Relaxed structures from a DFT study of these cases:
- Ge on Ti's site in TiSi2 (Cmcm)
- Ge on Si's site in TiSi2 (Cmcm)

They can include metastable forms and reference structures, such as a clean host or a free molecule. Learned potentials proposed many of the starting structures, and made any amorphous part.

A periodic cell (GeSi144Ti71), relaxed in r2SCAN:
216
Lattice="-10.5825 0 -10.6963 10.5825 0 -10.6963 10.5825 -13.5139 0" pbc="T T T"
Ti 7.057 -12.126 -18.719
Ti 10.582 -12.114 -18.719
Si 8.819 -10.132 -18.719
Si 3.533 -7.581 -18.735
Si 7.058 -7.548 -18.719
Ti 5.301 -5.354 -18.725
Si 3.592 -3.298 -18.719
Si -1.769 -0.786 -18.721
Si 1.764 -0.757 -18.715
Ge 1.764 -5.102 -18.415
Si 8.815 -12.719 -16.934
Si 12.346 -12.697 -16.933
Si 7.059 -10.147 -16.933
Si 10.583 -10.138 -16.935
Ti 5.311 -8.176 -16.936
Ti 8.821 -8.154 -16.936
Si 3.572 -6.051 -16.927
Si 7.057 -5.975 -16.935
Si 5.303 -3.38 -16.929
Ti -0.013 -1.355 -16.925
Ti 3.541 -1.355 -16.925
Si 1.764 -3.222 -16.83
Ti 3.529 -12.128 -15.151
Ti 7.056 -12.123 -15.151
Ti 10.581 -12.114 -15.151
Ti 14.112 -12.114 -15.151
Si 5.295 -10.14 -15.15
Si 10.584 -7.546 -15.151
Ti 8.819 -5.361 -15.157
Ti 1.764 -5.349 -15.172
Si -3.533 -3.369 -15.151
Si 7.06 -3.369 -15.151
Si -5.291 -0.787 -15.154
Si 8.821 -10.131 -15.15
Si 12.346 -10.124 -15.147
Si -0.009 -7.579 -15.139
Si 3.537 -7.579 -15.139
Si 7.058 -7.548 -15.149
Ti -1.773 -5.364 -15.145
Ti 5.3 -5.364 -15.145
Si -0.022 -3.369 -15.14
Si 3.55 -3.369 -15.14
Si -1.771 -0.783 -15.148
Si 1.764 -0.762 -15.147
Si 5.298 -0.783 -15.148
Si 5.292 -12.726 -13.37
Si 8.818 -12.72 -13.368
Si 12.346 -12.709 -13.365
Si 15.875 -12.72 -13.368
Si 3.527 -10.146 -13.371
Si 7.056 -10.144 -13.369
Si 10.584 -10.138 -13.364
Si 14.109 -10.138 -13.364
Ti 1.764 -8.156 -13.37
Ti 5.295 -8.158 -13.365
Ti 8.818 -8.153 -13.37
Ti 12.346 -8.146 -13.359
Si -0.001 -5.976 -13.376
Si 3.529 -5.976 -13.376
Si 7.059 -5.967 -13.368
Si 10.576 -5.971 -13.375
Si -1.77 -3.379 -13.363
Si 1.764 -3.374 -13.371
Si 5.298 -3.379 -13.363
Si 8.82 -3.382 -13.371
Ti -3.529 -1.391 -13.369
Ti -0.002 -1.387 -13.366
Ti 3.53 -1.387 -13.366
Ti 7.056 -1.391 -13.369
Ti 0 -12.12 -11.588
Ti 3.528 -12.12 -11.588
Ti 7.053 -12.123 -11.589
Ti 10.581 -12.123 -11.587
Ti 14.112 -12.123 -11.587
Ti 17.64 -12.123 -11.589
Si 1.764 -10.132 -11.589
Si 5.29 -10.135 -11.588
Si 8.817 -10.134 -11.588
Si 12.346 -10.13 -11.577
Si 15.876 -10.134 -11.588
Si -3.526 -7.55 -11.59
Si 0.001 -7.544 -11.588
Si 3.527 -7.544 -11.588
Si 7.054 -7.55 -11.59
Si 10.57 -7.517 -11.575
Si 14.123 -7.517 -11.575
Ti -5.291 -5.369 -11.59
Ti -1.762 -5.363 -11.588
Ti 1.764 -5.361 -11.595
Ti 5.289 -5.363 -11.588
Ti 8.819 -5.369 -11.59
Ti 12.346 -5.354 -11.605
Si -7.051 -3.369 -11.597
Si -3.527 -3.374 -11.589
Si 0.001 -3.372 -11.589
Si 3.526 -3.372 -11.589
Si 7.055 -3.374 -11.589
Si 10.578 -3.369 -11.597
Si -8.819 -0.796 -11.591
Si -5.292 -0.79 -11.589
Si -1.764 -0.785 -11.588
Si 1.764 -0.783 -11.589
Si 5.291 -0.785 -11.588
Si 8.82 -0.79 -11.589
Si 1.764 -12.715 -9.812
Si 5.292 -12.724 -9.808
Si 8.818 -12.724 -9.806
Si 12.346 -12.724 -9.805
Si 15.874 -12.724 -9.806
Si 19.401 -12.724 -9.808
Si 0.001 -10.14 -9.806
Si 3.527 -10.14 -9.806
Si 7.052 -10.144 -9.808
Si 10.576 -10.148 -9.802
Si 14.117 -10.148 -9.802
Si 17.641 -10.144 -9.808
Ti -1.76 -8.153 -9.806
Ti 1.764 -8.151 -9.805
Ti 5.288 -8.153 -9.806
Ti 8.799 -8.171 -9.806
Ti 12.346 -8.176 -9.824
Ti 15.894 -8.171 -9.806
Si -3.529 -5.975 -9.809
Si 0 -5.967 -9.806
Si 3.527 -5.967 -9.806
Si 7.057 -5.975 -9.809
Si 10.65 -5.953 -9.765
Si 14.043 -5.953 -9.765
Si -5.282 -3.382 -9.817
Si -1.763 -3.381 -9.806
Si 1.764 -3.382 -9.806
Si 5.29 -3.381 -9.806
Si 8.81 -3.382 -9.817
Si 12.346 -3.39 -9.829
Ti -7.057 -1.383 -9.81
Ti -3.523 -1.389 -9.81
Ti 0 -1.394 -9.807
Ti 3.527 -1.394 -9.807
Ti 7.051 -1.389 -9.81
Ti 10.585 -1.383 -9.81
Ti 3.528 -12.114 -8.023
Ti 7.053 -12.126 -8.023
Ti 10.581 -12.131 -8.023
Ti 14.112 -12.131 -8.023
Si 1.764 -10.128 -8.022
Si 5.291 -10.132 -8.023
Si 8.812 -10.144 -8.024
Si 12.346 -10.145 -8.023
Si 15.88 -10.144 -8.024
Si 10.577 -7.581 -8.039
Si -0.001 -7.543 -8.023
Si 3.528 -7.543 -8.023
Si 7.052 -7.548 -8.023
Ti -1.768 -5.36 -8.024
Ti 1.764 -5.361 -8.023
Ti 5.296 -5.36 -8.024
Ti 8.809 -5.354 -8.029
Si -3.526 -3.364 -8.025
Si 0 -3.373 -8.024
Si 3.528 -3.373 -8.024
Si 7.053 -3.364 -8.025
Si 10.518 -3.298 -8.023
Si -5.286 -0.786 -8.025
Si -1.763 -0.788 -8.024
Si 1.764 -0.789 -8.023
Si 5.29 -0.788 -8.024
Si 5.295 -12.719 -6.238
Si 8.818 -12.726 -6.24
Si 12.346 -12.725 -6.24
Si 15.874 -12.726 -6.24
Si 10.575 -10.156 -6.243
Si 14.117 -10.156 -6.243
Si 3.527 -10.138 -6.238
Si 7.051 -10.147 -6.236
Ti 1.764 -8.15 -6.239
Ti 5.289 -8.154 -6.239
Ti 8.799 -8.176 -6.24
Ti 12.346 -8.195 -6.216
Si 10.538 -6.051 -6.231
Si 0 -5.969 -6.239
Si 3.527 -5.969 -6.239
Si 7.053 -5.975 -6.238
Si -1.763 -3.38 -6.242
Si 1.764 -3.381 -6.241
Si 5.29 -3.38 -6.242
Si 8.807 -3.38 -6.232
Ti -3.523 -1.388 -6.238
Ti 0 -1.393 -6.241
Ti 3.528 -1.393 -6.241
Ti 7.051 -1.388 -6.238
Ti 7.054 -12.123 -4.455
Ti 10.581 -12.128 -4.455
Si 5.289 -10.131 -4.453
Si 8.815 -10.14 -4.454
Si 12.346 -10.142 -4.466
Si 3.526 -7.546 -4.455
Si 7.052 -7.548 -4.453
Ti 1.764 -5.359 -4.453
Ti 5.291 -5.361 -4.461
Si 0 -3.371 -4.46
Si 3.527 -3.371 -4.46
Si -1.764 -0.787 -4.458
Si 1.764 -0.787 -4.459
Si 8.818 -12.726 -2.673
Si 12.346 -12.727 -2.674
Si 7.054 -10.144 -2.673
Si 10.583 -10.146 -2.675
Ti 5.292 -8.153 -2.674
Ti 8.815 -8.158 -2.669
Si 3.534 -5.971 -2.678
Si 7.051 -5.967 -2.671
Si 1.764 -3.372 -2.677
Si 5.29 -3.382 -2.675
Ti -0.002 -1.388 -2.682
Ti 3.53 -1.388 -2.682
Si 8.82 -10.135 -0.892

A periodic cell (GeSi143Ti72), relaxed in r2SCAN:
216
Lattice="-10.5825 0 -10.6963 10.5825 0 -10.6963 10.5825 -13.5139 0" pbc="T T T"
Ti 7.055 -12.119 -18.719
Ti 10.576 -12.104 -18.719
Si 5.291 -10.131 -18.719
Si 8.817 -10.128 -18.719
Si 3.528 -7.547 -18.719
Si 7.055 -7.545 -18.719
Ti 1.764 -5.368 -18.719
Ti 5.293 -5.366 -18.719
Si 3.534 -3.385 -18.719
Si -1.765 -0.79 -18.719
Ge 1.764 -0.814 -18.719
Si 8.818 -12.727 -16.936
Si 12.346 -12.679 -16.919
Si 7.055 -10.139 -16.936
Si 10.58 -10.134 -16.935
Ti 5.291 -8.152 -16.936
Ti 8.818 -8.149 -16.935
Si 3.528 -5.97 -16.936
Si 7.056 -5.969 -16.935
Si 1.764 -3.393 -16.93
Si 5.294 -3.387 -16.933
Ti -0.013 -1.404 -16.923
Ti 3.541 -1.404 -16.923
Ti 3.528 -12.119 -15.153
Ti 7.055 -12.119 -15.153
Si 1.764 -10.131 -15.153
Si 5.291 -10.13 -15.153
Si 8.818 -10.129 -15.153
Si 12.346 -10.128 -15.152
Si 0 -7.546 -15.153
Si 3.528 -7.546 -15.153
Si 7.055 -7.546 -15.153
Si 10.582 -7.544 -15.153
Ti -1.765 -5.366 -15.152
Ti 1.764 -5.366 -15.152
Ti 5.293 -5.366 -15.152
Ti 8.819 -5.363 -15.153
Si -0.002 -3.378 -15.151
Si 3.529 -3.378 -15.151
Si 7.056 -3.376 -15.152
Si -5.292 -0.789 -15.153
Si 1.764 -0.78 -15.159
Ti 10.579 -12.116 -15.15
Ti 14.114 -12.116 -15.15
Si -1.768 -0.786 -15.15
Si 5.295 -0.786 -15.15
Si 5.293 -12.725 -13.372
Si 8.817 -12.725 -13.368
Si 12.346 -12.726 -13.369
Si 15.875 -12.725 -13.368
Si 3.528 -10.138 -13.371
Si 7.055 -10.139 -13.37
Si 10.582 -10.138 -13.37
Si 14.11 -10.138 -13.37
Ti 1.764 -8.151 -13.371
Ti 5.292 -8.151 -13.37
Ti 8.818 -8.151 -13.37
Ti 12.346 -8.151 -13.37
Si 0 -5.969 -13.37
Si 3.528 -5.969 -13.37
Si 7.055 -5.969 -13.37
Si 10.582 -5.969 -13.371
Si -1.764 -3.384 -13.37
Si 1.764 -3.383 -13.371
Si 5.292 -3.384 -13.37
Si 8.818 -3.384 -13.371
Ti -3.528 -1.396 -13.37
Ti 0 -1.395 -13.372
Ti 3.528 -1.395 -13.372
Ti 7.055 -1.396 -13.37
Ti -0.004 -12.116 -11.591
Ti 3.531 -12.116 -11.591
Ti 7.055 -12.119 -11.587
Ti 10.582 -12.119 -11.587
Ti 14.11 -12.119 -11.587
Ti 17.638 -12.119 -11.587
Si -1.765 -10.129 -11.588
Si 1.764 -10.128 -11.588
Si 5.292 -10.129 -11.588
Si 8.819 -10.13 -11.587
Si 12.346 -10.131 -11.587
Si 15.874 -10.13 -11.587
Si -3.528 -7.546 -11.588
Si 0 -7.544 -11.588
Si 3.528 -7.544 -11.588
Si 7.055 -7.546 -11.588
Si 10.582 -7.546 -11.588
Si 14.11 -7.546 -11.588
Ti -5.29 -5.366 -11.589
Ti -1.764 -5.363 -11.588
Ti 1.764 -5.362 -11.588
Ti 5.291 -5.363 -11.588
Ti 8.818 -5.366 -11.589
Ti 12.346 -5.366 -11.589
Si -3.527 -3.376 -11.588
Si 0 -3.374 -11.588
Si 3.527 -3.374 -11.588
Si 7.054 -3.376 -11.588
Si 10.581 -3.378 -11.59
Si -8.819 -0.78 -11.582
Si -5.287 -0.786 -11.591
Si -1.763 -0.789 -11.588
Si 1.764 -0.789 -11.588
Si 5.291 -0.789 -11.588
Si 8.815 -0.786 -11.591
Si 1.764 -12.679 -9.821
Si 5.292 -12.727 -9.805
Si 8.819 -12.726 -9.805
Si 12.346 -12.726 -9.805
Si 15.874 -12.726 -9.805
Si 19.4 -12.727 -9.805
Si -0.002 -10.134 -9.806
Si 3.53 -10.134 -9.806
Si 7.055 -10.139 -9.805
Si 10.583 -10.14 -9.805
Si 14.11 -10.14 -9.805
Si 17.637 -10.139 -9.805
Ti 8.819 -8.152 -9.805
Ti 12.346 -8.152 -9.805
Ti 15.874 -8.152 -9.805
Ti -1.765 -8.149 -9.806
Ti 1.764 -8.149 -9.806
Ti 5.292 -8.149 -9.806
Si -3.527 -5.969 -9.805
Si 0 -5.968 -9.805
Si 3.528 -5.968 -9.805
Si 7.054 -5.969 -9.805
Si 10.582 -5.97 -9.805
Si 14.111 -5.97 -9.805
Si -5.288 -3.387 -9.808
Si -1.763 -3.384 -9.805
Si 1.764 -3.383 -9.805
Si 5.291 -3.384 -9.805
Si 8.816 -3.387 -9.808
Si 12.346 -3.393 -9.811
Ti -7.042 -1.404 -9.818
Ti -3.527 -1.396 -9.805
Ti 0 -1.395 -9.805
Ti 3.528 -1.395 -9.805
Ti 7.054 -1.396 -9.805
Ti 10.569 -1.404 -9.818
Ti 3.534 -12.104 -8.022
Ti 7.055 -12.119 -8.022
Ti 10.582 -12.119 -8.022
Ti 14.11 -12.119 -8.022
Si 1.764 -10.124 -8.022
Si 5.293 -10.128 -8.022
Si 8.819 -10.131 -8.022
Si 12.346 -10.131 -8.022
Si 0 -7.544 -8.022
Si 3.528 -7.544 -8.022
Si 7.055 -7.545 -8.022
Si 10.582 -7.547 -8.022
Ti -1.763 -5.363 -8.022
Ti 1.764 -5.362 -8.022
Ti 5.291 -5.363 -8.022
Ti 8.817 -5.366 -8.022
Si -3.527 -3.375 -8.022
Si 0 -3.374 -8.022
Si 3.527 -3.374 -8.022
Si 7.054 -3.375 -8.022
Si 10.576 -3.385 -8.022
Si -5.29 -0.79 -8.022
Si -1.764 -0.788 -8.022
Si 1.764 -0.788 -8.022
Si 5.291 -0.788 -8.022
Si 5.292 -12.727 -6.239
Si 8.819 -12.726 -6.24
Si 12.346 -12.726 -6.24
Si 15.874 -12.726 -6.24
Si 3.53 -10.134 -6.239
Si 7.055 -10.139 -6.24
Si 10.583 -10.14 -6.24
Si 14.11 -10.14 -6.24
Ti 8.819 -8.152 -6.24
Ti 12.346 -8.152 -6.239
Ti 1.764 -8.149 -6.239
Ti 5.292 -8.149 -6.239
Si 0 -5.968 -6.239
Si 3.528 -5.968 -6.239
Si 7.054 -5.969 -6.239
Si 10.582 -5.97 -6.239
Si -1.763 -3.384 -6.24
Si 1.764 -3.383 -6.239
Si 5.291 -3.384 -6.24
Si 8.816 -3.387 -6.237
Ti -3.527 -1.396 -6.239
Ti 0 -1.395 -6.24
Ti 3.528 -1.395 -6.24
Ti 7.054 -1.396 -6.239
Ti 7.055 -12.119 -4.457
Ti 10.582 -12.119 -4.457
Si 5.292 -10.129 -4.456
Si 8.819 -10.13 -4.457
Si 3.528 -7.544 -4.457
Si 7.055 -7.546 -4.456
Ti 1.764 -5.362 -4.457
Ti 5.291 -5.363 -4.457
Si 0 -3.374 -4.457
Si 3.527 -3.374 -4.457
Si 7.054 -3.376 -4.456
Si -1.763 -0.789 -4.457
Si 1.764 -0.789 -4.457
Si 8.817 -12.725 -2.676
Si 12.346 -12.726 -2.676
Si 7.055 -10.139 -2.674
Si 10.582 -10.138 -2.675
Ti 5.292 -8.151 -2.674
Ti 8.818 -8.151 -2.674
Si 3.528 -5.969 -2.674
Si 7.055 -5.969 -2.674
Si 1.764 -3.383 -2.674
Si 5.292 -3.384 -2.675
Ti 0 -1.395 -2.673
Ti 3.528 -1.395 -2.673
Si 3.529 -3.378 -0.894

A periodic cell (GeSi143Ti72), relaxed in r2SCAN:
216
Lattice="-10.5825 0 -10.6963 10.5825 0 -10.6963 10.5825 -13.5139 0" pbc="T T T"
Ti 7.055 -12.12 -18.719
Ti 10.583 -12.118 -18.719
Si 5.292 -10.133 -18.719
Si 8.819 -10.131 -18.719
Si 3.528 -7.552 -18.719
Si 7.057 -7.549 -18.719
Ti 1.752 -5.375 -18.719
Ti 5.303 -5.375 -18.719
Si 0.002 -3.376 -18.719
Ge 3.528 -3.374 -18.719
Si -1.764 -0.789 -18.719
Si 1.762 -0.772 -18.719
Si 8.819 -12.726 -16.936
Si 12.346 -12.719 -16.932
Si 7.056 -10.141 -16.936
Si 10.583 -10.139 -16.935
Ti 5.293 -8.155 -16.935
Ti 8.819 -8.152 -16.936
Si 3.528 -5.983 -16.934
Si 7.058 -5.973 -16.935
Si 1.737 -3.382 -16.908
Si 5.318 -3.382 -16.908
Ti -0.001 -1.394 -16.935
Ti 3.528 -1.381 -16.922
Ti 3.528 -12.119 -15.153
Ti 7.055 -12.119 -15.153
Ti 10.582 -12.118 -15.152
Ti 14.11 -12.116 -15.151
Si 1.763 -10.132 -15.153
Si 5.292 -10.132 -15.153
Si 8.819 -10.131 -15.153
Si 12.346 -10.13 -15.152
Si 3.528 -7.551 -15.151
Si -0.001 -7.547 -15.152
Si 7.056 -7.547 -15.152
Si 10.583 -7.545 -15.153
Ti -1.765 -5.363 -15.152
Ti 1.763 -5.364 -15.152
Ti 5.292 -5.364 -15.152
Ti 8.82 -5.363 -15.152
Si 3.528 -3.373 -15.155
Si -5.291 -0.788 -15.153
Si -1.764 -0.788 -15.153
Si 1.762 -0.784 -15.151
Si 5.293 -0.784 -15.151
Si -0.008 -3.374 -15.146
Si 7.063 -3.374 -15.146
Si 5.292 -12.724 -13.372
Si 8.819 -12.725 -13.37
Si 12.346 -12.724 -13.369
Si 15.874 -12.724 -13.369
Si 3.528 -10.14 -13.371
Si 7.055 -10.14 -13.371
Si 10.582 -10.14 -13.37
Si 14.11 -10.14 -13.37
Ti 1.763 -8.151 -13.371
Ti 5.292 -8.151 -13.371
Ti 8.819 -8.152 -13.37
Ti 12.346 -8.151 -13.37
Si 0 -5.97 -13.371
Si 3.528 -5.97 -13.371
Si 7.055 -5.97 -13.371
Si 10.582 -5.97 -13.37
Si -1.764 -3.383 -13.37
Si 1.764 -3.382 -13.369
Si 5.291 -3.382 -13.369
Si 8.819 -3.383 -13.37
Ti -3.527 -1.394 -13.372
Ti -0.001 -1.394 -13.369
Ti 3.528 -1.394 -13.37
Ti 7.056 -1.394 -13.369
Ti 0 -12.118 -11.588
Ti 3.528 -12.116 -11.59
Ti 7.055 -12.118 -11.588
Ti 10.582 -12.119 -11.587
Ti 14.11 -12.119 -11.587
Ti 17.638 -12.119 -11.587
Si -1.764 -10.131 -11.588
Si 1.764 -10.13 -11.588
Si 5.291 -10.13 -11.588
Si 8.819 -10.131 -11.588
Si 12.346 -10.132 -11.587
Si 15.874 -10.132 -11.587
Si 14.11 -7.551 -11.59
Si -3.527 -7.547 -11.588
Si 0 -7.545 -11.588
Si 3.528 -7.545 -11.588
Si 7.055 -7.545 -11.588
Si 10.582 -7.547 -11.588
Ti -5.29 -5.364 -11.589
Ti -1.762 -5.363 -11.589
Ti 1.764 -5.363 -11.588
Ti 5.291 -5.363 -11.588
Ti 8.817 -5.363 -11.589
Ti 12.345 -5.364 -11.589
Si -7.055 -3.373 -11.585
Si -3.52 -3.374 -11.595
Si 0.001 -3.374 -11.587
Si 3.528 -3.374 -11.587
Si 7.054 -3.374 -11.587
Si 10.575 -3.374 -11.595
Si -8.82 -0.784 -11.59
Si -5.29 -0.784 -11.59
Si -1.764 -0.788 -11.588
Si 1.764 -0.788 -11.588
Si 5.291 -0.788 -11.588
Si 8.819 -0.788 -11.588
Si 1.763 -12.719 -9.809
Si 5.292 -12.719 -9.809
Si 8.818 -12.726 -9.805
Si 12.346 -12.726 -9.805
Si 15.874 -12.726 -9.805
Si 19.402 -12.726 -9.805
Si 0 -10.139 -9.805
Si 3.528 -10.138 -9.806
Si 7.055 -10.139 -9.805
Si 10.582 -10.141 -9.805
Si 14.11 -10.141 -9.805
Si 17.638 -10.141 -9.805
Ti -1.763 -8.152 -9.805
Ti 1.764 -8.151 -9.805
Ti 5.291 -8.151 -9.805
Ti 8.818 -8.152 -9.805
Ti 12.345 -8.155 -9.806
Ti 15.875 -8.155 -9.806
Si -3.525 -5.973 -9.806
Si 0.001 -5.969 -9.805
Si 3.528 -5.969 -9.805
Si 7.054 -5.969 -9.805
Si 10.58 -5.973 -9.806
Si 14.11 -5.983 -9.807
Si -5.264 -3.382 -9.832
Si -1.762 -3.384 -9.804
Si 1.764 -3.383 -9.805
Si 5.291 -3.383 -9.805
Si 8.817 -3.384 -9.804
Si 12.319 -3.382 -9.832
Ti -7.055 -1.381 -9.818
Ti -3.527 -1.394 -9.806
Ti 0 -1.395 -9.805
Ti 3.528 -1.395 -9.805
Ti 7.055 -1.395 -9.805
Ti 10.582 -1.394 -9.806
Ti 3.528 -12.117 -8.022
Ti 7.055 -12.118 -8.022
Ti 10.582 -12.12 -8.022
Ti 14.11 -12.12 -8.022
Si 1.764 -10.129 -8.022
Si 5.291 -10.129 -8.022
Si 8.818 -10.131 -8.022
Si 12.346 -10.133 -8.022
Si 0 -7.545 -8.022
Si 3.528 -7.545 -8.022
Si 7.055 -7.545 -8.022
Si 10.58 -7.549 -8.022
Ti -1.763 -5.363 -8.022
Ti 1.764 -5.362 -8.022
Ti 5.291 -5.362 -8.022
Ti 8.818 -5.363 -8.022
Si -3.529 -3.376 -8.022
Si 0.001 -3.374 -8.022
Si 3.528 -3.374 -8.022
Si 7.054 -3.374 -8.022
Si -5.289 -0.772 -8.022
Si -1.764 -0.789 -8.022
Si 1.764 -0.788 -8.022
Si 5.291 -0.788 -8.022
Si 5.292 -12.719 -6.236
Si 8.818 -12.726 -6.239
Si 12.346 -12.726 -6.24
Si 15.874 -12.726 -6.24
Si 3.528 -10.138 -6.239
Si 7.055 -10.139 -6.239
Si 10.582 -10.141 -6.239
Si 14.11 -10.141 -6.239
Ti 1.764 -8.151 -6.239
Ti 5.291 -8.151 -6.239
Ti 8.818 -8.152 -6.239
Ti 12.345 -8.155 -6.239
Si 0.001 -5.969 -6.24
Si 3.528 -5.969 -6.239
Si 7.054 -5.969 -6.24
Si 10.58 -5.973 -6.239
Si -1.762 -3.384 -6.24
Si 1.764 -3.383 -6.24
Si 5.291 -3.383 -6.24
Si 8.817 -3.384 -6.24
Ti -3.527 -1.394 -6.238
Ti 0 -1.395 -6.24
Ti 3.528 -1.395 -6.24
Ti 7.055 -1.395 -6.24
Ti 7.055 -12.118 -4.456
Ti 10.582 -12.119 -4.457
Si 5.291 -10.13 -4.456
Si 8.819 -10.131 -4.457
Si 3.528 -7.545 -4.457
Si 7.055 -7.545 -4.457
Ti 1.764 -5.363 -4.457
Ti 5.291 -5.363 -4.457
Si 0.001 -3.374 -4.457
Si 3.528 -3.374 -4.457
Si 7.054 -3.374 -4.457
Si -1.764 -0.788 -4.457
Si 1.764 -0.788 -4.457
Si 8.819 -12.725 -2.674
Si 12.346 -12.724 -2.676
Si 7.055 -10.14 -2.674
Si 10.582 -10.14 -2.674
Ti 5.292 -8.151 -2.674
Ti 8.819 -8.152 -2.674
Si 3.528 -5.97 -2.673
Si 7.055 -5.97 -2.674
Si 1.764 -3.382 -2.675
Si 5.291 -3.382 -2.675
Ti -0.001 -1.394 -2.676
Ti 3.528 -1.394 -2.674
